Relaxed surfaces of GeK2P2O8 (P-3)

Miller indices refer to the conventional cell with roughly a = 4.8 Å, c = 9.0 Å. A slab's termination, or an adsorbate's site, needn't be the most stable one. Unless it was free, the lattice is the bulk crystal's, which may come from another functional.

A (0001) slab (2 Ge, 4 K, 16 O and 4 P atoms), relaxed in r2SCAN+rVV10:
26
Lattice="4.7988 0 0 -2.3994 4.1559 0 0 0 30.9151" pbc="T T F"
K 0 2.771 7.801
O 2.399 1.385 7.87
P 2.399 1.385 9.386
O 1.502 0.225 9.881
O 3.853 1.189 9.881
O 1.843 2.743 9.881
Ge 0 0 10.981
O 0.554 1.413 12.081
O -1.453 2.969 12.081
O 0.899 3.929 12.081
P 0 2.771 12.57
O 0 2.771 14.088
K 2.399 1.385 14.181
K 0 2.771 16.734
O 2.399 1.385 16.827
P 2.399 1.385 18.345
O 1.501 0.226 18.834
O 3.852 1.186 18.834
O 1.845 2.743 18.834
Ge 0 0 19.934
O 0.557 1.413 21.034
O -1.454 2.967 21.034
O 0.897 3.931 21.034
P 0 2.771 21.529
O 0 2.771 23.045
K 2.399 1.385 23.114

A (0001) slab (3 Ge, 6 K, 24 O and 6 P atoms), relaxed in r2SCAN+rVV10 with the first 13 atoms held:
39
Lattice="4.7988 0 0 -2.3994 4.1559 0 0 0 39.8684" pbc="T T F"
K 0 2.771 16.733
O 2.399 1.385 16.826
P 2.399 1.385 18.343
O 1.504 0.225 18.832
O 3.852 1.189 18.832
O 1.843 2.741 18.832
Ge 0 0 19.934
O 0.557 1.415 21.036
O -1.452 2.966 21.036
O 0.896 3.93 21.036
P 0 2.771 21.525
O 0 2.771 23.043
K 2.399 1.385 23.135
K 0 2.771 7.801
O 2.399 1.385 7.87
P 2.399 1.385 9.386
O 1.502 0.225 9.881
O 3.853 1.189 9.881
O 1.843 2.743 9.881
Ge 0 0 10.981
O 0.554 1.413 12.081
O -1.453 2.969 12.081
O 0.899 3.929 12.081
P 0 2.771 12.57
O 0 2.771 14.088
K 2.399 1.385 14.181
K 0 2.771 25.687
O 2.399 1.385 25.78
P 2.399 1.385 27.299
O 1.501 0.226 27.788
O 3.852 1.186 27.788
O 1.845 2.743 27.788
Ge 0 0 28.887
O 0.557 1.413 29.988
O -1.454 2.967 29.988
O 0.897 3.931 29.988
P 0 2.771 30.483
O 0 2.771 31.998
K 2.399 1.385 32.068
